Relaxed point defects in Na2PSe3 (C2/m)

Each is one defect in a periodic cell, named by the atoms that it adds and removes. Nearby atoms may have rearranged, and its site needn't be the most stable one. Unless it was free, the lattice is the bulk crystal's, which may come from another functional.

Se in place of one Na atom (Na15P8Se25, charge -2, atomic moments summing to 0.6 μB), loosely relaxed in r2SCAN+rVV10:
48
Lattice="-5.0742 -5.8575 7.8553 -5.0742 5.8575 7.8553 -8.8453 -5.8575 -6.7772" pbc="T T T"
P -8.655 -5.765 -5.658
Na -9.647 -3.567 -2.991
Se -8.605 -5.643 -1.099
Se -8.04 -1.966 -1.028
Se -11.763 -3.944 -0.765
Se -11.815 -7.54 -0.746
P -10.632 -5.764 -0.315
Na -3.342 -1.992 0.509
Na -6.902 -3.963 0.674
Na -10.359 -1.864 0.699
Na -13.974 -3.903 1.22
P -6.786 -0.097 1.69
Se -1.839 0.214 1.896
P -10.368 -5.826 1.958
Se -9.22 -7.645 2.398
Se -5.654 -1.865 2.353
Se -9.31 -3.976 2.475
Se -8.852 -0.066 2.493
Se -12.595 -9.804 2.649
Se -12.55 -1.685 2.631
Se -12.371 -5.861 2.855
Na -4.246 -3.838 4.029
Na -7.755 -2.162 4.33
Na -7.762 2.006 4.326
Na -11.176 -7.982 4.645
Na -11.267 -3.833 4.631
Se -14.724 -2.377 4.866
Se -6.202 -3.975 6.186
Se -6.659 -0.063 6.162
Se -13.519 -3.938 6.318
Se -9.861 -1.864 6.305
Se -6.289 4.072 6.259
Se -10.034 -5.998 6.485
Se -9.72 1.832 6.543
Se -17.056 -5.857 6.89
P -8.725 -0.097 6.965
P -12.107 -5.895 7.315
Na -8.62 -3.968 7.975
Na -5.148 -1.863 7.969
Na -12.169 -1.989 8.15
Na -15.455 -3.899 8.51
P -8.476 -0.039 9.195
Se -7.476 -1.971 9.68
Se -10.87 -4.024 9.972
Se -10.55 -0.138 10.024
Se -7.076 1.904 10.183
Na -9.405 -2.121 11.872
P -10.217 0.034 14.558

Se in place of one P atom (Na16P7Se25, charge -3), loosely relaxed in r2SCAN+rVV10:
48
Lattice="-5.0742 -5.8575 7.8553 -5.0742 5.8575 7.8553 -8.8453 -5.8575 -6.7772" pbc="T T T"
Na -10.078 -4.35 -3.307
Se -8.583 -5.832 -1.249
Se -8.208 -1.803 -1.185
Se -11.603 -7.751 -0.781
Se -11.746 -4.065 -0.816
P -10.595 -5.867 -0.331
Na -3.517 -1.832 -0.289
Na -6.948 -3.974 0.399
Na -10.476 -1.858 0.75
P -6.826 -0.019 1.622
P -10.315 -5.814 1.924
Se -2.306 -0.627 1.924
Se -5.78 -1.885 2.014
Se -9.224 -7.644 2.426
Se -9.137 -4.032 2.357
Se -8.869 0.019 2.524
Se -12.369 -5.77 2.734
Se -12.488 -1.958 2.849
Se -12.8 -9.743 2.985
Se -11.72 0.038 3.839
Na -4.296 -3.804 4.038
Na -7.637 -2.132 4.321
Na -7.653 2.124 4.29
Na -11.326 -7.876 4.515
Na -11.218 -3.711 4.574
Na -14.606 -2.114 4.808
Se -6.195 4.031 5.922
Se -6.297 -4.031 6.128
Se -6.602 0.043 6.131
Se -10.216 -5.755 6.3
Se -9.814 1.713 6.321
Se -9.662 -1.924 6.483
Se -13.351 -4.013 6.802
Se -17 -5.761 6.916
P -8.637 -0.037 6.979
P -12.224 -5.835 7.223
Na -5.097 -1.939 7.75
Na -5.285 2.133 7.877
Na -8.408 -4.185 8.148
Na -12.007 -1.905 8.323
Na -15.675 -4.005 8.827
P -8.347 0.101 9.25
Se -7.298 -1.852 9.698
Se -7.546 2.613 9.692
Se -10.791 -4.038 9.947
Se -10.456 -0.009 9.972
Na -9.207 -1.89 11.881
P -10.22 -0.012 14.739

Se in place of one P atom (Na16P7Se25, charge -2, atomic moments summing to 0.6 μB), loosely relaxed in r2SCAN+rVV10:
48
Lattice="-5.0742 -5.8575 7.8553 -5.0742 5.8575 7.8553 -8.8453 -5.8575 -6.7772" pbc="T T T"
Na -9.857 -4.077 -3.294
Se -8.573 -5.842 -1.324
Se -8.177 -1.825 -1.158
Se -11.607 -7.742 -0.854
Se -11.695 -4.048 -0.869
P -10.572 -5.867 -0.384
Na -3.515 -1.877 0.078
Na -6.97 -3.962 0.433
Na -10.49 -1.863 0.769
Se -1.864 -0.088 1.47
P -6.815 0.002 1.627
P -10.291 -5.841 1.877
Se -5.71 -1.832 2.092
Se -9.172 -4.028 2.337
Se -9.141 -7.629 2.37
Se -8.857 -0.019 2.524
Se -12.341 -5.847 2.698
Se -12.505 -1.976 2.885
Se -12.566 -9.705 2.974
Se -11.686 0.006 3.879
Na -4.321 -3.903 4.127
Na -7.706 -2.158 4.283
Na -7.718 2.129 4.295
Na -11.2 -7.84 4.556
Na -11.248 -3.807 4.564
Na -14.793 -1.93 4.597
Se -6.392 -4.019 6.144
Se -6.635 0.007 6.12
Se -6.332 4.017 6.069
Se -10.156 -5.797 6.367
Se -9.746 -1.861 6.431
Se -9.809 1.78 6.388
Se -13.33 -4.049 6.73
P -8.677 -0.017 6.916
P -5.457 -5.861 7.061
Se -17.201 -5.798 7.154
P -12.191 -5.847 7.22
Na -5.071 -2.008 7.767
Na -5.146 2.025 7.806
Na -8.545 -3.977 8.101
Na -12.058 -1.913 8.247
Na -15.574 -3.984 8.76
P -8.465 0.009 9.197
Se -7.335 -1.796 9.707
Se -7.465 1.901 9.664
Se -10.832 -3.996 9.973
Se -10.505 -0.044 10.005
Na -9.272 -1.901 12.006

Se in place of one P atom (Na16P7Se25, charge -4, atomic moments summing to 0.6 μB), loosely relaxed in r2SCAN+rVV10:
48
Lattice="-5.0742 -5.8575 7.8553 -5.0742 5.8575 7.8553 -8.8453 -5.8575 -6.7772" pbc="T T T"
Na -10.045 -4.407 -3.324
Se -8.525 -5.863 -1.241
Se -8.198 -1.766 -1.15
Se -11.68 -4.08 -0.85
Se -11.554 -7.763 -0.792
P -10.538 -5.882 -0.344
Na -3.497 -1.847 -0.222
Na -6.938 -3.953 0.378
Na -10.496 -1.836 0.778
P -6.837 -0.003 1.681
P -10.297 -5.819 1.92
Se -2.299 -0.624 1.958
Se -5.817 -1.897 2.053
Se -9.071 -4.065 2.341
Se -9.24 -7.674 2.425
Se -8.967 0.03 2.568
Se -12.327 -5.75 2.705
Se -12.462 -2.235 2.823
Se -13.003 -9.423 2.972
Se -11.778 -0.041 3.506
Na -4.31 -3.744 4.021
Na -7.717 -2.093 4.3
Na -7.687 2.133 4.272
Na -11.363 -7.849 4.521
Na -11.118 -3.72 4.65
Na -14.572 -2.138 4.751
Se -6.227 4.054 5.87
Se -6.337 -4.044 6.043
Se -6.614 0.057 6.121
Se -10.166 -5.772 6.34
Se -9.806 1.721 6.336
Se -9.63 -1.939 6.568
Se -13.311 -4 6.84
Se -17.056 -5.758 6.883
P -8.64 -0.022 6.993
P -12.183 -5.82 7.271
Na -5.107 -1.943 7.686
Na -5.267 2.163 7.823
Na -8.304 -4.181 8.225
Na -12.001 -1.918 8.375
Na -15.846 -4.039 8.949
P -8.365 0.124 9.255
Se -7.203 -1.731 9.741
Se -7.56 2.437 9.66
Se -10.754 -4.031 9.996
Se -10.466 0.016 9.991
Na -9.214 -1.908 11.844
P -10.266 0.002 14.735

One interstitial Na atom (Na33P16Se48, charge +1), relaxed in r2SCAN+rVV10:
97
Lattice="-13.9195 0 1.0781 1.5943 11.715 -7.5858 1.5943 -11.715 -7.5858" pbc="T T T"
P -3.669 0.004 -13.496
Se 1.266 -0.007 -13.2
Se -2.576 -1.821 -13.012
P -10.636 0.002 -12.969
Se -2.584 1.836 -13.018
Se -5.694 0.002 -12.655
Se -9.536 -1.822 -12.513
Se -9.55 1.833 -12.504
Na -1.09 -3.716 -11.111
Na -1.089 3.716 -11.112
Na -4.57 -2.095 -10.846
Na -4.578 2.121 -10.844
Na -8.05 -3.73 -10.576
Na -8.033 3.741 -10.581
Na -11.506 -2.116 -10.306
Na -11.525 2.122 -10.303
Se 0.045 -5.801 -9.286
Se 0.038 5.816 -9.294
Se 0.421 -1.833 -9.218
Se 0.4 1.825 -9.212
Se -3.047 -7.696 -8.953
Se -3.128 -4.054 -8.956
Se -3.443 0.018 -9.025
Se -3.109 4.037 -8.943
Se -3.071 7.684 -8.947
Se -6.925 -5.834 -8.766
Se -6.922 5.851 -8.761
P 1.497 0.002 -8.733
Se -6.539 -1.83 -8.643
Se -6.557 1.828 -8.635
P -1.989 -5.847 -8.461
Se -10.399 0.008 -8.496
P -1.991 5.846 -8.459
Se -10.043 -7.685 -8.402
Se -10.065 -4.036 -8.405
Se -10.051 4.036 -8.409
Se -10.041 7.688 -8.404
P -5.46 0.004 -8.175
P -8.951 -5.85 -7.923
P -8.949 5.855 -7.923
Na 1.589 -7.721 -7.613
Na 1.591 7.723 -7.611
Na -1.873 -1.915 -7.394
Na -1.89 -9.799 -7.278
Na -1.874 1.914 -7.348
Na -1.903 9.808 -7.291
Na -5.368 -7.76 -7.089
Na -5.369 7.765 -7.062
Na -5.352 -3.99 -7.022
Na -5.359 3.996 -7.03
Na -8.85 -9.819 -6.773
Na -8.838 -1.897 -6.798
Na -8.863 1.898 -6.771
Na -8.821 9.817 -6.782
Na -12.321 -3.953 -6.479
Na -12.317 3.951 -6.499
P -1.781 -5.862 -6.181
P -1.776 5.87 -6.181
P -5.264 0.002 -5.895
Se -0.649 -7.661 -5.69
Se -0.727 -4.009 -5.693
Se -0.696 4.032 -5.693
Se -0.661 7.681 -5.697
P -8.733 -5.859 -5.641
Se -0.326 -0.015 -5.647
P -8.734 5.863 -5.64
Se -3.814 -5.912 -5.355
Se -4.105 -1.802 -5.379
P -12.189 0 -5.368
Se -4.127 1.816 -5.369
Se -3.806 5.902 -5.348
Se -7.622 -7.676 -5.162
Se -7.643 -4.024 -5.162
Se -7.643 4.03 -5.159
Se -7.629 7.68 -5.15
Se -7.27 -0.005 -5.036
Se -11.09 -1.812 -4.871
Se -11.109 1.823 -4.864
Se -10.758 -5.871 -4.796
Se -10.763 5.87 -4.802
Na -2.699 -3.925 -3.527
Na -2.662 0.007 -3.545
Na -2.664 3.928 -3.526
Na -6.182 -2.176 -3.239
Na -6.205 2.173 -3.238
Na -9.631 -3.783 -2.992
Na -9.641 3.796 -2.987
Na -13.08 -2.172 -2.735
Na -13.09 2.169 -2.738
Se -1.241 -1.809 -1.683
Se -1.248 1.807 -1.681
Se -5.039 0.014 -1.416
P -0.098 0.001 -1.158
Se -8.172 -1.822 -1.109
Se -8.194 1.813 -1.108
Se -12.01 0.002 -0.937
P -7.092 0.002 -0.611

One Na vacancy (Na31P16Se48, charge -1), relaxed in r2SCAN+rVV10:
95
Lattice="-13.9195 0 1.0781 1.5943 11.715 -7.5858 1.5943 -11.715 -7.5858" pbc="T T T"
P -3.674 -0.011 -13.494
Se 1.271 0.01 -13.171
Se -2.571 -1.835 -13.011
P -10.626 0.005 -12.952
Se -2.563 1.806 -13.001
Se -5.7 -0.023 -12.653
Se -9.526 1.829 -12.453
Se -9.523 -1.82 -12.449
Na 2.393 -2.106 -11.379
Na 2.392 2.124 -11.379
Na -1.093 -3.748 -11.092
Na -1.067 3.742 -11.113
Na -4.568 -2.129 -10.84
Na -4.567 2.085 -10.84
Na -8.051 -3.752 -10.589
Na -8.066 3.739 -10.565
Se 0.029 -5.851 -9.296
Se 0.047 5.837 -9.285
Se 0.389 -1.821 -9.23
Se 0.389 1.83 -9.227
Se -3.435 -0.024 -9.028
Se -3.058 7.677 -8.957
Se -3.094 -7.678 -8.941
Se -3.085 -4.021 -8.92
Se -3.085 4.023 -8.939
Se -6.927 -5.862 -8.762
Se -6.957 5.89 -8.779
Se -6.563 -1.835 -8.67
P 1.491 0.006 -8.729
Se -6.571 1.806 -8.678
Se -10.406 0.01 -8.509
P -1.98 5.846 -8.457
Se -10.129 7.621 -8.461
Se -10.056 -7.687 -8.419
P -1.994 -5.856 -8.445
Se -10.05 -4.043 -8.414
Se -10.041 3.998 -8.388
P -5.46 -0.011 -8.186
P -8.956 -5.869 -7.923
P -8.983 5.86 -7.925
Na 1.589 -7.765 -7.591
Na 1.596 7.776 -7.598
Na -1.877 -9.837 -7.324
Na -1.821 -1.932 -7.265
Na -1.851 1.871 -7.313
Na -1.876 9.83 -7.303
Na -5.383 3.978 -7.072
Na -5.361 7.754 -7.073
Na -5.346 -7.736 -7.021
Na -5.371 -3.961 -7.02
Na -8.878 -9.843 -6.78
Na -8.855 -1.886 -6.793
Na -8.853 1.878 -6.77
Na -8.91 9.784 -6.827
Na -12.326 -3.936 -6.493
Na -12.32 3.95 -6.503
P -1.745 -5.854 -6.168
P -1.774 5.848 -6.171
P -5.25 -0.002 -5.903
Se -0.689 -7.717 -5.707
Se -0.674 4.029 -5.676
Se -0.683 7.675 -5.68
P -8.75 -5.87 -5.637
Se -0.6 -4.092 -5.631
Se -0.322 -0.009 -5.616
P -8.735 5.858 -5.649
Se -4.15 -1.822 -5.407
P -12.227 -0.019 -5.36
Se -4.163 1.835 -5.434
Se -3.771 -5.823 -5.315
Se -3.803 5.853 -5.333
Se -7.643 -7.692 -5.154
Se -7.634 4.036 -5.152
Se -7.646 7.694 -5.171
Se -7.674 -4.039 -5.135
Se -7.276 -0.006 -5.058
Se -11.081 -1.802 -4.937
Se -11.126 1.822 -4.89
Se -10.777 -5.88 -4.808
Se -10.758 5.862 -4.798
Na 0.798 2.014 -3.793
Na -2.512 -3.671 -3.496
Na -2.659 3.73 -3.502
Na -6.163 -2.133 -3.254
Na -6.161 2.123 -3.254
Na -9.813 -3.674 -3.013
Na -9.665 3.728 -3.007
Se -1.242 -1.806 -1.57
Se -1.198 1.819 -1.62
Se -5.048 -0.005 -1.449
Se -8.174 -1.822 -1.099
P -0.097 -0.022 -1.15
Se -8.16 1.836 -1.074
Se -12.001 -0.008 -0.892
P -7.074 -0.002 -0.606
